Relaxed point defects in NaPrMo2O8 (I-4)

Each is one defect in a periodic cell, named by the atoms that it adds and removes. Nearby atoms may have rearranged, and its site needn't be the most stable one. Unless it was free, the lattice is the bulk crystal's, which may come from another functional.

Mo in place of one O atom (Mo11Na5O39Pr5, charge +3, atomic moments summing to 0.8 μB), loosely relaxed in r2SCAN:
60
Lattice="-7.9648 -2.6549 5.7764 -7.9648 -2.6549 -5.7764 2.6549 -7.9648 5.7764" pbc="T T T"
O -6.728 -4.387 -3.785
Mo -7.988 -5.243 -2.867
Pr -5.274 -2.694 -2.732
O -7.167 -6.504 -1.92
O -8.855 -4.046 -1.876
O -4.524 -6.512 -0.979
O -6.152 -4.049 -0.951
O -9.976 -6.507 -0.904
O -11.59 -4.154 -0.81
Mo -13.555 -5.363 -0.663
Na -8.04 -7.831 -0.078
Mo -5.383 -5.319 0.012
Na -8.004 -2.668 -0.024
Na -2.609 -2.731 0.086
Mo -10.603 -5.312 0.189
O -12.282 -6.018 0.819
O -9.259 -9.748 1.013
O -6.581 -6.188 0.993
O -9.256 -4.511 0.958
O -4.22 -4.501 1.095
O -1.348 -0.898 1.117
O -6.105 -9.111 1.639
O -9.652 -6.89 1.827
O -3.82 -7.285 1.949
O -6.752 -3.454 1.879
O -11.949 -8.691 1.996
O -1.257 -3.474 1.99
O -3.876 -1.845 1.968
Mo -5.341 -2.643 2.593
Mo -5.162 -8.081 2.774
Mo -10.672 -7.901 2.911
Pr -7.877 -5.336 2.889
Pr -2.691 -5.257 2.898
Pr -7.982 -10.658 2.96
O -6.12 -6.879 3.648
O -4.418 -9.27 3.847
O -9.764 -9.144 3.779
O -0.874 -6.669 3.784
O -4.657 -4.003 3.76
O -11.451 -6.679 3.936
O -9.463 -3.711 4.161
O -8.673 -6.691 4.741
O -7.219 -9.263 4.801
O -1.711 -9.155 4.802
O 1.697 -6.529 4.783
O -3.386 -6.743 4.869
O -7.07 -3.842 4.881
Na -10.581 -10.212 5.716
Mo 2.191 -7.955 5.688
Mo -7.961 -7.967 5.76
Mo -2.522 -7.945 5.833
Na -5.258 -5.689 5.804
O -9.249 -8.673 6.746
O -6.675 -7.239 6.75
O -3.674 -8.788 6.921
O -6.72 -9.83 7.811
O -8.913 -11.691 7.883
Pr -5.344 -7.901 8.673
Mo -7.885 -10.614 8.844
O -3.492 -9.304 9.594

Mo in place of one O atom (Mo11Na5O39Pr5, charge +1, atomic moments summing to 0.9 μB), loosely relaxed in r2SCAN:
60
Lattice="-7.9648 -2.6549 5.7764 -7.9648 -2.6549 -5.7764 2.6549 -7.9648 5.7764" pbc="T T T"
O -6.752 -4.399 -3.843
Mo -8.002 -5.276 -2.896
Pr -5.332 -2.702 -2.813
O -7.16 -6.538 -1.975
O -8.794 -4.084 -1.855
O -11.407 -4.128 -0.981
O -9.863 -6.635 -0.928
O -4.584 -6.517 -0.941
O -6.133 -4.04 -0.95
O -5.876 -9.283 -0.815
Mo -13.036 -5.253 -0.652
Na -7.933 -7.993 -0.013
Na -2.598 -2.617 0.019
Mo -5.405 -5.3 0.05
Mo -5.262 -10.597 0.169
Mo -10.601 -5.479 0.164
O -12.172 -6.294 0.945
O -6.677 -6.094 1.005
O -4.206 -4.501 1.104
O -9.588 -4.383 1.211
O -1.155 -0.849 1.179
O -9.567 -6.976 1.775
O -6.502 -8.821 1.905
O -4.039 -7.205 1.938
O -6.754 -3.458 1.935
O -3.885 -1.827 1.869
O -11.933 -8.852 1.984
O -1.307 -3.489 1.993
Mo -5.317 -2.602 2.6
Mo -10.676 -7.932 2.822
Pr -7.94 -10.649 2.917
Mo -5.312 -7.975 2.911
Pr -2.658 -5.335 2.913
Pr -7.969 -5.231 2.927
O -0.786 -6.795 3.723
O -4.529 -3.956 3.744
O -11.265 -11.874 3.795
O -4.509 -9.273 3.822
O -9.749 -9.097 3.77
O -11.454 -6.703 3.829
O -6.118 -6.693 3.833
O -9.813 -3.878 3.855
O -1.854 -9.259 4.82
O -7.203 -9.183 4.778
O -3.414 -6.801 4.835
O -8.686 -6.629 4.815
O -6.896 -3.733 4.858
Na -10.659 -10.165 5.741
Na -5.386 -10.643 5.807
Mo -2.582 -8.012 5.828
Mo -7.958 -7.928 5.781
Na -5.326 -5.58 5.852
O -9.246 -8.688 6.746
O -6.699 -7.204 6.798
O -1.333 -7.162 6.761
O -3.748 -8.855 6.911
O -9.376 -11.519 7.675
O -6.708 -9.787 7.703
Mo -7.981 -10.721 8.53
Pr -5.322 -8.015 8.717

Mo in place of one O atom (Mo11Na5O39Pr5, charge +5, atomic moments summing to 0.8 μB), loosely relaxed in r2SCAN:
60
Lattice="-7.9648 -2.6549 5.7764 -7.9648 -2.6549 -5.7764 2.6549 -7.9648 5.7764" pbc="T T T"
O -7.139 -3.916 -3.973
Mo -8.078 -5.139 -2.95
Pr -5.266 -2.668 -2.679
O -7.127 -6.353 -2.081
O -8.971 -4.076 -1.872
O -4.601 -6.573 -0.999
O -6.158 -4.042 -0.98
O -9.985 -6.519 -0.872
O -6.063 -9.299 -0.787
O -11.597 -4.212 -0.754
Mo -13.314 -5.353 -0.742
Na -8.019 -7.86 -0.163
Mo -5.438 -5.361 -0.016
Na -2.671 -2.83 0.043
Mo -10.493 -5.346 0.287
O -12.325 -6.034 0.796
O -6.65 -6.241 0.944
O -9.106 -4.501 0.873
O -1.723 -0.895 0.932
O -9.3 -9.702 1.02
O -4.205 -4.695 1.07
O -5.986 -9.372 1.808
O -9.785 -6.73 1.823
O -6.731 -3.466 1.845
O -3.873 -1.895 1.923
O -12.023 -8.666 1.998
O -3.751 -7.516 2.004
O -1.334 -3.424 1.987
O -11.416 -3.895 2.097
Mo -5.422 -2.472 2.509
Mo -5.116 -8.173 2.894
Mo -10.737 -7.872 2.886
Pr -7.823 -5.329 2.882
Pr -2.681 -5.32 2.874
Pr -8.053 -10.629 2.987
O -6.044 -6.863 3.623
O -9.786 -9.083 3.741
O -4.729 -3.941 3.701
O -0.798 -6.717 3.781
O -11.397 -11.883 3.884
O -11.503 -6.722 3.974
O -4.367 -9.248 4.064
O -9.391 -3.719 4.171
O -8.648 -6.659 4.74
O -7.201 -9.217 4.757
O -1.67 -9.135 4.804
O -3.368 -6.746 4.863
O -6.969 -3.708 4.972
Na -10.636 -10.074 5.673
Mo -7.949 -7.942 5.749
Na -5.245 -5.728 5.741
Na -5.342 -10.606 5.762
Mo -2.508 -7.944 5.827
Mo 2.246 -8.061 5.929
O -9.229 -8.656 6.748
O -6.678 -7.199 6.746
O -3.623 -8.815 6.985
O -6.66 -9.866 7.843
Pr -5.375 -7.907 8.678
Mo -7.819 -10.688 8.853

Mo in place of one Na atom (Mo11Na4O40Pr5, charge +5), loosely relaxed in r2SCAN:
60
Lattice="-7.9648 -2.6549 5.7764 -7.9648 -2.6549 -5.7764 2.6549 -7.9648 5.7764" pbc="T T T"
O -6.674 -4.487 -3.692
Pr -5.244 -2.59 -2.98
Mo -7.968 -5.169 -2.716
O -8.71 -3.752 -1.778
O -7.132 -6.372 -1.723
O -11.412 -4.12 -1.073
O -9.902 -6.458 -1.001
O -4.596 -6.517 -0.938
O -6.448 -3.734 -0.689
Na -7.922 -8.053 0.025
Mo -5.417 -5.278 -0.005
Mo -10.587 -5.209 -0.001
Mo -7.968 -2.657 -0.003
Na -2.572 -2.611 -0.036
O -9.041 -4.177 0.681
O -11.831 -6.028 0.928
O -4.053 -9.865 0.997
O -4.167 -4.594 0.995
O -1.26 -0.758 0.995
O -6.505 -6.107 1.067
O -4.252 -1.825 1.714
O -6.87 -3.401 1.77
O -11.768 -8.955 1.939
O -9.474 -6.973 1.935
O -6.603 -8.794 2.082
O -4.032 -7.319 2.153
O -1.281 -3.303 2.154
Mo -5.454 -2.659 2.708
Pr -8.033 -10.69 2.796
Mo -10.619 -7.964 2.883
Pr -2.656 -5.31 2.884
Pr -7.9 -5.376 2.972
Mo -5.31 -8.112 3.058
O -0.647 -6.686 3.613
O -4.662 -3.936 3.615
O -9.794 -3.947 3.687
O -9.625 -9.11 3.828
O -11.607 -6.816 3.83
O -4.566 -9.526 3.998
O -6.148 -6.913 4.054
O -1.862 -9.16 4.701
O -8.681 -6.754 4.841
O -3.374 -6.822 4.774
O 1.9 -6.707 4.772
O -7.207 -3.914 4.772
O -6.829 -9.549 5.09
Na -10.706 -10.665 5.741
Mo -2.689 -8.072 5.772
Mo -7.862 -7.998 5.769
Na -5.357 -5.226 5.803
Mo -7.966 -2.657 5.772
O -4.235 -9.103 6.456
O -1.451 -7.253 6.707
O -9.111 -8.685 6.767
O -6.774 -7.174 6.842
O -9.023 -11.457 7.491
O -6.405 -9.877 7.548
Mo -7.822 -10.621 8.485
Pr -5.377 -7.898 8.749
O -3.479 -9.327 9.459

Mo in place of one Na atom (Mo11Na4O40Pr5, charge +4, atomic moments summing to 1 μB), loosely relaxed in r2SCAN:
60
Lattice="-7.9648 -2.6549 5.7764 -7.9648 -2.6549 -5.7764 2.6549 -7.9648 5.7764" pbc="T T T"
O -6.716 -4.5 -3.639
Pr -5.256 -2.609 -2.905
Mo -7.947 -5.18 -2.599
O -7.156 -6.509 -1.762
O -8.7 -3.737 -1.612
O -9.921 -6.514 -0.994
O -4.566 -6.54 -1.001
O -11.423 -4.143 -1.046
O -6.32 -3.896 -0.846
Na -7.895 -8.066 0.031
Mo -10.615 -5.261 0.022
Mo -5.363 -5.306 -0.03
Mo -7.966 -2.657 -0.004
Na -2.557 -2.585 -0.041
O -9.205 -4.303 0.837
O -4.019 -9.931 0.999
O -11.85 -6.057 0.992
O -6.482 -6.116 1.037
O -4.111 -4.613 0.987
O -1.294 -0.691 0.998
O -6.885 -3.391 1.603
O -4.114 -1.847 1.753
O -11.809 -8.892 1.93
O -9.432 -7.04 1.928
O -6.561 -8.779 2.138
O -4.023 -7.412 2.241
O -1.289 -3.211 2.241
Mo -5.443 -2.638 2.591
Pr -8.021 -10.669 2.872
Mo -10.62 -7.966 2.884
Pr -7.918 -5.366 2.896
Pr -2.657 -5.311 2.884
Mo -5.329 -8.1 3.177
O -0.555 -6.678 3.526
O -4.755 -3.944 3.528
O -9.808 -3.906 3.63
O -9.692 -9.153 3.839
O -11.545 -6.777 3.839
O -6.12 -6.771 4.014
O -4.577 -9.542 4.165
O -1.852 -9.138 4.731
O -3.354 -6.766 4.781
O -8.71 -6.736 4.776
O 1.965 -6.674 4.77
O -7.275 -3.949 4.769
O -6.958 -9.384 4.932
Na -10.72 -10.692 5.738
Mo -7.916 -7.972 5.746
Mo -2.662 -8.018 5.798
Na -5.382 -5.211 5.808
Mo -7.966 -2.657 5.772
O -4.073 -8.974 6.612
O -9.168 -8.665 6.761
O -6.796 -7.164 6.814
O -1.428 -7.222 6.769
O -6.391 -9.887 7.38
O -9.162 -11.432 7.53
Mo -7.832 -10.641 8.367
Pr -5.358 -7.912 8.673
O -3.467 -9.371 9.406

Mo in place of one Pr atom (Mo11Na5O40Pr4, charge +3), loosely relaxed in r2SCAN:
60
Lattice="-7.9648 -2.6549 5.7764 -7.9648 -2.6549 -5.7764 2.6549 -7.9648 5.7764" pbc="T T T"
Pr -5.295 -2.6 -2.877
Mo -7.76 -5.328 -2.832
O -6.77 -6.908 -2.232
O -8.661 -4.084 -1.956
O -6.096 -4.396 -1.253
O -6.055 -9.064 -1.027
O -9.845 -6.552 -0.974
O -11.412 -4.067 -0.99
Mo -5.356 -10.435 -0.093
Mo -5.276 -5.491 -0.082
Mo -10.63 -5.305 0.023
Na -2.667 -2.64 0.017
Na -7.99 -8 0.088
O -4.017 -4.669 0.847
O -1.314 -0.621 0.839
O -4.066 -9.821 0.953
O -11.876 -6.088 1.028
O -6.571 -6.104 0.959
O -9.389 -4.512 1.026
O -9.681 -9.841 1.272
O -14.683 -7.123 1.851
O -6.575 -3.487 1.854
O -6.608 -8.753 1.977
O -9.418 -7.262 1.998
O -4.024 -7.165 1.98
O -1.077 -3.449 2.043
O -4.229 -1.86 2.01
O -12.212 -9.153 2.27
Pr -7.921 -10.639 2.919
Mo -10.657 -8.159 2.888
Mo -5.318 -7.959 2.908
Pr -7.997 -5.354 2.895
Pr -2.708 -5.279 2.92
Mo -5.512 -2.621 2.923
O -4.524 -9.25 3.839
O -11.421 -6.879 3.801
O -6.11 -6.668 3.839
O -4.621 -3.861 3.816
O -9.837 -3.73 3.787
O -9.789 -9.216 3.96
O -0.84 -6.703 3.954
O -7.203 -3.594 4.543
O -12.534 -9.516 4.779
O -7.177 -9.213 4.854
O -3.453 -6.709 4.866
O -2.029 -9.263 4.969
O -8.603 -6.653 4.976
Na -5.341 -5.289 5.737
Na -10.629 -10.603 5.843
Na -5.317 -10.614 5.753
Mo -2.838 -8.002 5.906
Mo -7.786 -7.92 5.901
O -4.203 -8.707 6.841
O -6.412 -7.224 6.82
O -8.895 -8.736 7.056
O -9.193 -11.312 7.769
O -6.373 -9.44 8.028
Mo -7.948 -10.417 8.65
Mo -5.316 -7.973 8.683
O -3.837 -9.033 9.342

Mo in place of one Pr atom (Mo11Na5O40Pr4, charge +4, atomic moments summing to 0.9 μB), loosely relaxed in r2SCAN:
60
Lattice="-7.9648 -2.6549 5.7764 -7.9648 -2.6549 -5.7764 2.6549 -7.9648 5.7764" pbc="T T T"
Pr -5.29 -2.605 -2.876
Mo -7.772 -5.313 -2.836
O -6.773 -6.901 -2.246
O -8.671 -4.066 -1.969
O -6.106 -4.404 -1.244
O -6.034 -9.033 -1.034
O -9.828 -6.54 -0.984
O -11.422 -4.074 -0.994
Mo -5.349 -10.435 -0.087
Mo -5.284 -5.494 -0.082
Mo -10.629 -5.305 0.021
Na -7.975 -2.67 -0.021
Na -2.667 -2.643 0.015
Na -8.002 -7.99 0.083
O -4.023 -4.674 0.834
O -1.309 -0.619 0.829
O -4.07 -9.821 0.961
O -11.865 -6.098 1.031
O -6.566 -6.106 0.964
O -9.397 -4.506 1.031
O -9.693 -9.838 1.266
O -14.685 -7.122 1.849
O -6.571 -3.488 1.851
O -6.603 -8.755 1.973
O -9.407 -7.26 2.007
O -4.031 -7.162 1.974
O -1.07 -3.448 2.026
O -4.238 -1.858 2
O -12.209 -9.151 2.276
Pr -7.93 -10.644 2.915
Mo -10.651 -8.152 2.889
Mo -5.318 -7.959 2.912
Pr -8.003 -5.35 2.898
Pr -2.701 -5.273 2.917
Mo -5.502 -2.635 2.923
O -11.427 -6.886 3.81
O -4.612 -3.877 3.808
O -9.831 -3.724 3.798
O -4.523 -9.245 3.851
O -6.113 -6.674 3.851
O -9.792 -9.213 3.966
O -0.836 -6.705 3.96
O -7.193 -3.586 4.55
O -12.552 -9.549 4.763
O -7.179 -9.21 4.852
O -3.451 -6.712 4.858
O -2.032 -9.257 4.981
O -8.602 -6.662 4.987
Na -5.332 -5.276 5.741
Na -10.609 -10.612 5.843
Mo -2.841 -7.994 5.903
Mo -7.786 -7.927 5.9
O -4.241 -8.693 6.847
O -6.38 -7.233 6.833
O -8.888 -8.739 7.052
O -9.203 -11.315 7.781
O -6.377 -9.438 8.04
Mo -7.952 -10.424 8.654
Mo -5.316 -7.97 8.679
O -3.837 -9.039 9.322

One Na vacancy (Mo24Na11O96Pr12, charge -1), relaxed in r2SCAN:
143
Lattice="7.9648 7.9648 5.7764 7.9648 -7.9648 -5.7764 -5.3099 5.3099 -11.5527" pbc="T T T"
O 1.38 -0.791 -15.406
Mo 2.654 0.026 -14.468
O 3.472 -1.22 -13.541
O 1.868 1.31 -13.513
O 7.173 1.277 -13.495
O 4.596 -4.132 -12.607
O 6.081 -1.266 -12.548
O -0.773 1.295 -12.535
O 4.564 1.274 -12.543
Mo 5.335 0.009 -11.554
Na 2.658 2.653 -11.555
Na 7.964 2.665 -11.553
Mo -0.008 0.024 -11.549
Mo -0.008 5.314 -11.544
O 1.269 0.769 -10.558
O 6.604 0.773 -10.569
O 4.054 4.565 -10.561
O 9.361 4.554 -10.565
O -4.05 6.067 -10.564
O 1.254 6.073 -10.552
O 6.574 6.07 -10.55
O 4.131 -0.709 -10.501
O -1.265 4.561 -10.549
O 9.351 1.828 -9.651
O 4.089 -3.467 -9.561
O 6.619 -1.866 -9.589
O -1.275 1.861 -9.61
O 4.034 1.886 -9.604
O 1.282 3.456 -9.618
O 6.589 3.459 -9.604
O -1.28 7.17 -9.604
O 4.025 7.174 -9.614
Pr 2.66 -0.027 -8.69
Pr 7.968 0.007 -8.669
Mo 10.624 2.628 -8.695
Mo 0.009 2.654 -8.671
Mo 5.312 2.667 -8.66
Pr 2.655 5.307 -8.666
Mo -0.003 7.959 -8.661
Mo 5.302 7.965 -8.667
Mo 5.337 -2.65 -8.633
Pr -2.684 5.304 -8.638
Pr 7.995 5.313 -8.638
O 9.805 3.874 -7.769
O 6.136 -3.929 -7.681
O 4.52 -1.376 -7.696
O 9.823 -1.387 -7.721
O 0.799 1.376 -7.727
O 6.103 1.382 -7.722
O -0.775 3.929 -7.726
O 4.51 3.94 -7.713
O 0.797 6.685 -7.718
O 6.083 6.687 -7.725
O 4.508 9.241 -7.719
O 7.209 -6.708 -6.78
O 8.736 -3.909 -6.774
O 1.899 -1.396 -6.763
O 7.214 -1.396 -6.767
O 3.407 1.39 -6.778
O 8.713 1.388 -6.765
O 1.897 3.909 -6.775
O 7.195 3.926 -6.768
O 3.41 6.703 -6.774
O 8.676 6.787 -6.828
O 1.895 9.217 -6.778
Mo 7.97 -2.656 -5.776
Na 5.305 -0.006 -5.779
Na 10.613 0.008 -5.783
Mo 2.652 2.646 -5.782
Mo 7.94 2.649 -5.776
Na -0.01 5.3 -5.774
Na 5.314 5.309 -5.771
Mo 2.652 7.96 -5.777
Na 5.304 10.624 -5.775
O 6.709 -3.407 -4.776
O 3.908 -1.897 -4.768
O 9.224 -1.885 -4.783
O 1.394 1.89 -4.783
O 6.669 1.882 -4.792
O 12.005 1.885 -4.782
O -1.388 3.402 -4.786
O 3.907 3.403 -4.783
O 1.402 7.188 -4.784
O 6.696 7.214 -4.785
O 3.916 8.714 -4.788
O 9.141 3.369 -4.721
O 9.24 -4.481 -3.867
O 3.933 11.41 -3.858
O 1.369 -0.794 -3.831
O 6.687 -0.794 -3.827
O 11.995 -0.796 -3.836
O 3.924 0.789 -3.835
O 9.243 0.781 -3.824
O 1.381 4.508 -3.837
O 6.653 4.518 -3.808
O 3.927 6.097 -3.834
O 9.183 6.127 -3.78
Pr 5.309 -2.654 -2.88
Pr 10.614 -2.653 -2.885
Mo 2.648 0 -2.888
Mo 7.965 0 -2.882
Mo 13.268 0.002 -2.891
Pr -0.006 2.66 -2.89
Pr 5.308 2.65 -2.892
Pr 10.618 2.689 -2.912
Mo 2.653 5.303 -2.888
Mo 7.937 5.305 -2.855
Pr 5.314 7.959 -2.885
O 3.443 9.307 -1.966
O 3.441 -1.271 -1.938
O 8.758 -1.275 -1.934
O 1.859 1.279 -1.944
O 7.17 1.28 -1.94
O 12.483 1.282 -1.948
O 3.447 4.026 -1.944
O 8.755 4.031 -1.917
O 7.134 6.576 -1.899
O 6.061 -1.251 -0.99
O 11.382 -1.247 -0.998
O 4.546 1.26 -0.992
O 9.877 1.269 -0.999
O 6.059 4.043 -0.988
O 11.378 4.052 -0.985
O 4.533 6.557 -0.991
O 6.079 9.324 -0.984
Mo 0 0.001 -0.004
Mo 10.627 0.012 0
Na 2.653 2.654 0.005
Na 7.965 2.652 -0.001
Na 13.274 2.652 0.004
Mo 5.304 5.307 0.002
Mo 10.618 5.31 0.007
Na 7.966 7.959 -0.002
Mo 5.315 10.594 0
O 4.049 4.55 1.001
O 9.359 4.554 1.006
O 6.56 6.063 1.003
O 6.581 3.444 1.942
O 11.893 3.451 1.946
O 6.583 8.756 1.941
Pr 7.956 5.307 2.889
O 6.097 6.691 3.832
O 8.719 6.707 4.771
